Relaxed structures from a DFT study of the reaction Al (second layer) + Ge (top layer) → Al (top layer) + Ge (second layer) (direct exchange between the top two layers; the two bonded atoms swap places directly, with no adatom or vacancy to help) on clean Si(001)-2×1, with its top layer of Ge

They can include metastable forms and reference structures, such as a clean host or a free molecule. Learned potentials proposed many of the starting structures, and made any amorphous part.

A slab (AlGe16H32Si95, net moment 1 μB), relaxed in r2SCAN+rVV10 with the first 64 atoms held:
144
Lattice="15.3748 0 0 0 15.3748 0 0 0 22.5" pbc="T T F"
H 1.922 0.789 6
H 5.766 0.789 6
H 9.609 0.789 6
H 13.453 0.789 6
H 1.922 3.055 6
H 5.766 3.055 6
H 9.609 3.055 6
H 13.453 3.055 6
H 1.922 4.633 6
H 5.766 4.633 6
H 9.609 4.633 6
H 13.453 4.633 6
H 1.922 6.899 6
H 5.766 6.899 6
H 9.609 6.899 6
H 13.453 6.899 6
H 1.922 8.476 6
H 5.766 8.476 6
H 9.609 8.476 6
H 13.453 8.476 6
H 1.922 10.742 6
H 5.766 10.742 6
H 9.609 10.742 6
H 13.453 10.742 6
H 1.922 12.32 6
H 5.766 12.32 6
H 9.609 12.32 6
H 13.453 12.32 6
H 1.922 14.586 6
H 5.766 14.586 6
H 9.609 14.586 6
H 13.453 14.586 6
Si 1.922 1.922 6.968
Si 5.766 1.922 6.968
Si 9.609 1.922 6.968
Si 13.453 1.922 6.968
Si 1.922 5.766 6.968
Si 5.766 5.766 6.968
Si 9.609 5.766 6.968
Si 13.453 5.766 6.968
Si 1.922 9.609 6.968
Si 5.766 9.609 6.968
Si 9.609 9.609 6.968
Si 13.453 9.609 6.968
Si 1.922 13.453 6.968
Si 5.766 13.453 6.968
Si 9.609 13.453 6.968
Si 13.453 13.453 6.968
Si 0 1.922 8.327
Si 3.844 1.922 8.327
Si 7.687 1.922 8.327
Si 11.531 1.922 8.327
Si 0 5.766 8.327
Si 3.844 5.766 8.327
Si 7.687 5.766 8.327
Si 11.531 5.766 8.327
Si 0 9.609 8.327
Si 3.844 9.609 8.327
Si 7.687 9.609 8.327
Si 11.531 9.609 8.327
Si 0 13.453 8.327
Si 3.844 13.453 8.327
Si 7.687 13.453 8.327
Si 11.531 13.453 8.327
Si 7.674 0 9.682
Si 3.849 3.837 9.678
Si 7.637 3.85 9.697
Si 15.314 3.844 9.68
Si 11.524 3.852 9.695
Si 3.889 7.69 9.678
Si 7.675 7.68 9.698
Si 11.574 7.683 9.69
Si 15.358 7.69 9.679
Si 3.868 11.528 9.686
Si 7.641 11.532 9.685
Si 11.555 11.538 9.676
Si 15.335 11.533 9.679
Si 3.896 15.371 9.681
Si 11.588 15.373 9.68
Si 15.37 15.373 9.677
Si 9.636 0.007 10.957
Si 1.888 3.835 10.956
Si 9.575 3.908 11.007
Si 1.938 7.687 10.958
Si 9.635 7.684 10.992
Si 1.908 11.524 10.963
Si 9.6 11.549 10.951
Si 1.949 15.37 10.963
Si 5.725 3.837 11.113
Si 13.42 3.855 11.116
Si 5.774 7.679 11.114
Si 13.478 7.695 11.114
Si 5.751 11.506 11.128
Si 13.441 11.54 11.105
Si 5.789 15.356 11.116
Si 13.49 15.37 11.104
Si 1.925 1.917 12.298
Si 9.638 1.945 12.272
Si 1.862 5.759 12.281
Si 1.937 9.604 12.304
Si 9.633 9.635 12.273
Si 1.93 13.447 12.296
Si 9.617 13.466 12.308
Si 9.589 5.801 12.425
Si 5.745 1.905 12.501
Si 13.479 1.917 12.485
Si 5.657 5.755 12.492
Si 13.454 5.78 12.519
Si 5.798 9.582 12.533
Si 13.475 9.627 12.495
Si 5.768 13.432 12.515
Si 13.467 13.455 12.507
Si 11.492 1.788 13.745
Si 7.772 1.86 13.728
Si 3.765 1.783 13.803
Si 0.077 2.047 13.789
Si 0.052 5.636 13.794
Si 3.689 5.891 13.756
Si 11.502 5.97 13.833
Si 3.79 9.461 13.799
Si 11.486 9.519 13.759
Si 0.083 9.741 13.787
Si 7.833 9.656 13.771
Si 7.752 13.222 13.807
Si 0.083 13.319 13.788
Si 3.773 13.565 13.792
Si 11.477 13.595 13.792
Al 7.556 5.686 13.987
Ge 2.882 3.835 14.595
Ge 10.778 3.858 14.602
Ge 0.926 7.687 14.601
Ge 2.918 11.511 14.602
Ge 10.601 11.549 14.596
Ge 8.679 15.23 14.588
Ge 0.938 15.371 14.6
Ge 8.685 7.664 14.747
Ge 8.387 3.693 15.115
Ge 11.049 0.017 15.401
Ge 0.503 3.839 15.405
Ge 3.305 7.665 15.401
Ge 11.096 7.782 15.427
Ge 8.225 11.447 15.407
Ge 0.535 11.528 15.405
Ge 3.318 15.359 15.407

A slab (AlGe16H32Si95, net moment 1 μB), relaxed in r2SCAN+rVV10 with the first 64 atoms held:
144
Lattice="15.3748 0 0 0 15.3748 0 0 0 22.5" pbc="T T F"
H 1.922 0.789 6
H 5.766 0.789 6
H 9.609 0.789 6
H 13.453 0.789 6
H 1.922 3.055 6
H 5.766 3.055 6
H 9.609 3.055 6
H 13.453 3.055 6
H 1.922 4.633 6
H 5.766 4.633 6
H 9.609 4.633 6
H 13.453 4.633 6
H 1.922 6.899 6
H 5.766 6.899 6
H 9.609 6.899 6
H 13.453 6.899 6
H 1.922 8.476 6
H 5.766 8.476 6
H 9.609 8.476 6
H 13.453 8.476 6
H 1.922 10.742 6
H 5.766 10.742 6
H 9.609 10.742 6
H 13.453 10.742 6
H 1.922 12.32 6
H 5.766 12.32 6
H 9.609 12.32 6
H 13.453 12.32 6
H 1.922 14.586 6
H 5.766 14.586 6
H 9.609 14.586 6
H 13.453 14.586 6
Si 1.922 1.922 6.968
Si 5.766 1.922 6.968
Si 9.609 1.922 6.968
Si 13.453 1.922 6.968
Si 1.922 5.766 6.968
Si 5.766 5.766 6.968
Si 9.609 5.766 6.968
Si 13.453 5.766 6.968
Si 1.922 9.609 6.968
Si 5.766 9.609 6.968
Si 9.609 9.609 6.968
Si 13.453 9.609 6.968
Si 1.922 13.453 6.968
Si 5.766 13.453 6.968
Si 9.609 13.453 6.968
Si 13.453 13.453 6.968
Si 0 1.922 8.327
Si 3.844 1.922 8.327
Si 7.687 1.922 8.327
Si 11.531 1.922 8.327
Si 0 5.766 8.327
Si 3.844 5.766 8.327
Si 7.687 5.766 8.327
Si 11.531 5.766 8.327
Si 0 9.609 8.327
Si 3.844 9.609 8.327
Si 7.687 9.609 8.327
Si 11.531 9.609 8.327
Si 0 13.453 8.327
Si 3.844 13.453 8.327
Si 7.687 13.453 8.327
Si 11.531 13.453 8.327
Si 3.86 0.001 9.685
Si 7.64 0.001 9.689
Si 15.326 -0.001 9.682
Si 3.896 3.841 9.683
Si 7.682 3.848 9.698
Si 11.573 3.845 9.694
Si 15.363 3.841 9.68
Si 3.855 7.689 9.68
Si 7.644 7.685 9.688
Si 11.543 7.686 9.684
Si 15.323 7.688 9.681
Si 3.887 11.533 9.677
Si 7.669 11.53 9.679
Si 11.583 11.531 9.68
Si 15.363 11.533 9.678
Si 11.544 15.371 9.683
Si 1.899 0.003 10.963
Si 9.593 0.008 10.971
Si 1.945 3.84 10.96
Si 9.634 3.84 11.006
Si 1.898 7.688 10.961
Si 9.593 7.664 10.979
Si 1.942 11.534 10.962
Si 9.629 11.539 10.953
Si 5.741 0.013 11.123
Si 5.788 3.833 11.12
Si 13.481 3.832 11.111
Si 5.739 7.687 11.111
Si 13.428 7.684 11.113
Si 5.78 11.547 11.105
Si 13.482 11.54 11.109
Si 13.43 15.372 11.111
Si 1.92 1.922 12.304
Si 9.582 1.904 12.334
Si 1.908 5.764 12.291
Si 1.918 9.611 12.295
Si 9.626 9.605 12.276
Si 9.608 13.449 12.302
Si 1.92 13.455 12.297
Si 9.607 5.781 12.365
Si 5.788 1.922 12.537
Si 13.444 1.91 12.509
Si 5.719 5.767 12.493
Si 13.46 5.755 12.499
Si 5.723 9.623 12.486
Si 13.47 9.617 12.492
Si 5.759 13.46 12.511
Si 13.452 13.455 12.511
Si 7.733 9.64 13.721
Si 0.063 1.787 13.788
Si 7.762 1.818 13.838
Si 3.776 2.061 13.791
Si 11.468 2.057 13.812
Si 11.512 5.538 13.828
Si 3.746 5.634 13.784
Si 0.069 5.883 13.782
Si 0.073 9.479 13.789
Si 3.755 9.75 13.798
Si 11.48 9.762 13.757
Si 3.765 13.336 13.79
Si 11.456 13.338 13.789
Si 0.07 13.582 13.789
Si 7.749 13.614 13.795
Ge 7.676 5.719 13.871
Ge 2.906 0.015 14.599
Ge 10.576 0.012 14.608
Ge 0.925 3.833 14.602
Ge 2.898 7.69 14.594
Ge 10.798 7.654 14.562
Ge 0.931 11.532 14.6
Ge 8.655 11.616 14.608
Al 8.824 3.763 14.785
Ge 8.38 7.743 14.987
Ge 0.523 -0.001 15.403
Ge 3.309 3.847 15.408
Ge 0.516 7.679 15.396
Ge 3.313 11.545 15.409
Ge 11.037 11.533 15.409
Ge 8.2 15.371 15.413
Ge 11.244 3.802 15.499

A slab (AlGe16H32Si95, net moment 1 μB), relaxed in r2SCAN+rVV10 with the first 64 atoms held:
144
Lattice="15.3748 0 0 0 15.3748 0 0 0 22.5" pbc="T T F"
H 1.922 0.789 6
H 5.766 0.789 6
H 9.609 0.789 6
H 13.453 0.789 6
H 1.922 3.055 6
H 5.766 3.055 6
H 9.609 3.055 6
H 13.453 3.055 6
H 1.922 4.633 6
H 5.766 4.633 6
H 9.609 4.633 6
H 13.453 4.633 6
H 1.922 6.899 6
H 5.766 6.899 6
H 9.609 6.899 6
H 13.453 6.899 6
H 1.922 8.476 6
H 5.766 8.476 6
H 9.609 8.476 6
H 13.453 8.476 6
H 1.922 10.742 6
H 5.766 10.742 6
H 9.609 10.742 6
H 13.453 10.742 6
H 1.922 12.32 6
H 5.766 12.32 6
H 9.609 12.32 6
H 13.453 12.32 6
H 1.922 14.586 6
H 5.766 14.586 6
H 9.609 14.586 6
H 13.453 14.586 6
Si 1.922 1.922 6.968
Si 5.766 1.922 6.968
Si 9.609 1.922 6.968
Si 13.453 1.922 6.968
Si 1.922 5.766 6.968
Si 5.766 5.766 6.968
Si 9.609 5.766 6.968
Si 13.453 5.766 6.968
Si 1.922 9.609 6.968
Si 5.766 9.609 6.968
Si 9.609 9.609 6.968
Si 13.453 9.609 6.968
Si 1.922 13.453 6.968
Si 5.766 13.453 6.968
Si 9.609 13.453 6.968
Si 13.453 13.453 6.968
Si 0 1.922 8.327
Si 3.844 1.922 8.327
Si 7.687 1.922 8.327
Si 11.531 1.922 8.327
Si 0 5.766 8.327
Si 3.844 5.766 8.327
Si 7.687 5.766 8.327
Si 11.531 5.766 8.327
Si 0 9.609 8.327
Si 3.844 9.609 8.327
Si 7.687 9.609 8.327
Si 11.531 9.609 8.327
Si 0 13.453 8.327
Si 3.844 13.453 8.327
Si 7.687 13.453 8.327
Si 11.531 13.453 8.327
Si 3.867 0.004 9.686
Si 7.641 -0.001 9.685
Si 3.889 3.841 9.678
Si 11.575 3.848 9.689
Si 15.359 3.841 9.679
Si 7.675 3.851 9.697
Si 3.849 7.694 9.678
Si 7.637 7.681 9.697
Si 11.524 7.679 9.696
Si 15.314 7.687 9.68
Si 3.895 11.535 9.681
Si 7.674 11.531 9.682
Si 11.587 11.533 9.68
Si 15.37 11.533 9.677
Si 11.555 15.367 9.677
Si 15.336 15.373 9.679
Si 1.908 0.007 10.963
Si 1.939 3.844 10.959
Si 9.636 3.846 10.989
Si 9.574 7.62 11.009
Si 1.888 7.696 10.956
Si 1.949 11.537 10.963
Si 9.636 11.524 10.958
Si 9.6 15.354 10.951
Si 5.751 0.026 11.128
Si 13.478 3.836 11.113
Si 5.774 3.854 11.114
Si 5.724 7.694 11.113
Si 13.419 7.676 11.116
Si 13.489 11.536 11.105
Si 5.789 11.551 11.116
Si 13.442 15.366 11.105
Si 1.937 1.927 12.304
Si 9.633 1.895 12.27
Si 1.862 5.772 12.282
Si 1.925 9.615 12.298
Si 9.637 9.584 12.272
Si 9.617 13.438 12.311
Si 1.93 13.46 12.296
Si 9.589 5.725 12.426
Si 13.475 1.904 12.495
Si 5.797 1.951 12.533
Si 5.659 5.777 12.492
Si 13.454 5.752 12.518
Si 5.744 9.627 12.501
Si 13.479 9.613 12.486
Si 5.768 13.476 12.515
Si 13.467 13.45 12.507
Si 7.773 9.678 13.727
Si 11.492 9.742 13.745
Si 0.083 1.787 13.788
Si 7.833 1.882 13.768
Si 11.485 2.012 13.757
Si 3.789 2.073 13.799
Si 3.69 5.643 13.756
Si 11.503 5.56 13.833
Si 0.052 5.89 13.793
Si 0.077 9.481 13.79
Si 3.765 9.751 13.804
Si 3.773 13.343 13.792
Si 11.478 13.311 13.794
Si 0.083 13.582 13.788
Si 7.75 13.688 13.809
Al 7.556 5.854 13.991
Ge 2.918 0.023 14.602
Ge 0.925 3.841 14.602
Ge 2.882 7.698 14.596
Ge 10.776 7.672 14.603
Ge 0.938 11.531 14.601
Ge 8.679 11.681 14.591
Ge 10.6 15.358 14.595
Ge 8.688 3.875 14.742
Ge 8.385 7.848 15.121
Ge 0.534 0 15.405
Ge 8.226 0.091 15.405
Ge 11.098 3.748 15.427
Ge 3.304 3.868 15.402
Ge 0.504 7.688 15.404
Ge 3.319 11.549 15.409
Ge 11.049 11.513 15.402

A slab (AlGe16H32Si95, net moment 1 μB), relaxed in r2SCAN+rVV10 with the first 64 atoms held:
144
Lattice="15.3748 0 0 0 15.3748 0 0 0 22.5" pbc="T T F"
H 1.922 0.789 6
H 5.766 0.789 6
H 9.609 0.789 6
H 13.453 0.789 6
H 1.922 3.055 6
H 5.766 3.055 6
H 9.609 3.055 6
H 13.453 3.055 6
H 1.922 4.633 6
H 5.766 4.633 6
H 9.609 4.633 6
H 13.453 4.633 6
H 1.922 6.899 6
H 5.766 6.899 6
H 9.609 6.899 6
H 13.453 6.899 6
H 1.922 8.476 6
H 5.766 8.476 6
H 9.609 8.476 6
H 13.453 8.476 6
H 1.922 10.742 6
H 5.766 10.742 6
H 9.609 10.742 6
H 13.453 10.742 6
H 1.922 12.32 6
H 5.766 12.32 6
H 9.609 12.32 6
H 13.453 12.32 6
H 1.922 14.586 6
H 5.766 14.586 6
H 9.609 14.586 6
H 13.453 14.586 6
Si 1.922 1.922 6.968
Si 5.766 1.922 6.968
Si 9.609 1.922 6.968
Si 13.453 1.922 6.968
Si 1.922 5.766 6.968
Si 5.766 5.766 6.968
Si 9.609 5.766 6.968
Si 13.453 5.766 6.968
Si 1.922 9.609 6.968
Si 5.766 9.609 6.968
Si 9.609 9.609 6.968
Si 13.453 9.609 6.968
Si 1.922 13.453 6.968
Si 5.766 13.453 6.968
Si 9.609 13.453 6.968
Si 13.453 13.453 6.968
Si 0 1.922 8.327
Si 3.844 1.922 8.327
Si 7.687 1.922 8.327
Si 11.531 1.922 8.327
Si 0 5.766 8.327
Si 3.844 5.766 8.327
Si 7.687 5.766 8.327
Si 11.531 5.766 8.327
Si 0 9.609 8.327
Si 3.844 9.609 8.327
Si 7.687 9.609 8.327
Si 11.531 9.609 8.327
Si 0 13.453 8.327
Si 3.844 13.453 8.327
Si 7.687 13.453 8.327
Si 11.531 13.453 8.327
Si 3.858 0 9.685
Si 7.635 0 9.684
Si 11.544 -0.001 9.684
Si 15.326 0 9.681
Si 3.885 3.838 9.675
Si 7.678 3.845 9.686
Si 11.572 3.845 9.69
Si 15.359 3.841 9.678
Si 3.861 7.688 9.685
Si 7.654 7.686 9.694
Si 11.546 7.687 9.689
Si 15.324 7.687 9.682
Si 3.887 11.536 9.676
Si 7.679 11.531 9.685
Si 11.576 11.53 9.688
Si 15.362 11.534 9.678
Si 1.899 0.001 10.963
Si 1.94 3.842 10.959
Si 9.626 3.861 10.989
Si 1.9 7.689 10.961
Si 9.6 7.683 10.995
Si 1.943 11.534 10.96
Si 9.63 11.515 10.983
Si 9.584 15.372 10.964
Si 5.742 0.002 11.123
Si 5.778 3.826 11.096
Si 13.479 3.84 11.11
Si 5.751 7.688 11.117
Si 13.435 7.686 11.12
Si 5.781 11.548 11.098
Si 13.482 11.534 11.109
Si 13.432 15.373 11.114
Si 1.922 1.923 12.299
Si 9.614 1.92 12.302
Si 1.91 5.764 12.292
Si 1.92 9.613 12.295
Si 9.645 9.597 12.343
Si 1.923 13.454 12.299
Si 9.613 13.451 12.308
Si 9.649 5.776 12.353
Si 5.767 1.924 12.521
Si 13.461 1.917 12.505
Si 5.711 5.741 12.473
Si 13.458 5.752 12.505
Si 5.735 9.634 12.482
Si 13.46 9.622 12.502
Si 5.767 13.454 12.518
Si 13.46 13.454 12.507
Si 0.074 1.791 13.792
Si 7.765 1.76 13.799
Si 11.472 2.036 13.786
Si 3.769 2.054 13.795
Si 3.75 5.628 13.783
Ge 7.67 5.746 13.847
Si 11.499 5.673 13.816
Si 0.069 5.891 13.783
Si 0.073 9.479 13.783
Si 3.763 9.747 13.788
Si 7.706 9.672 13.775
Si 11.498 9.692 13.81
Si 3.77 13.325 13.794
Si 11.472 13.329 13.792
Si 0.076 13.579 13.791
Si 7.758 13.621 13.807
Ge 2.907 0.001 14.601
Ge 8.721 3.744 14.623
Ge 0.929 3.843 14.603
Ge 2.909 7.689 14.59
Ge 0.933 11.526 14.601
Ge 8.706 11.626 14.602
Ge 10.603 15.37 14.605
Al 8.704 7.731 14.765
Ge 11.142 7.686 15.055
Ge 8.221 0.004 15.424
Ge 3.312 3.845 15.409
Ge 11.095 3.837 15.399
Ge 0.525 7.685 15.394
Ge 3.316 11.534 15.408
Ge 11.076 11.524 15.394
Ge 0.526 15.372 15.405
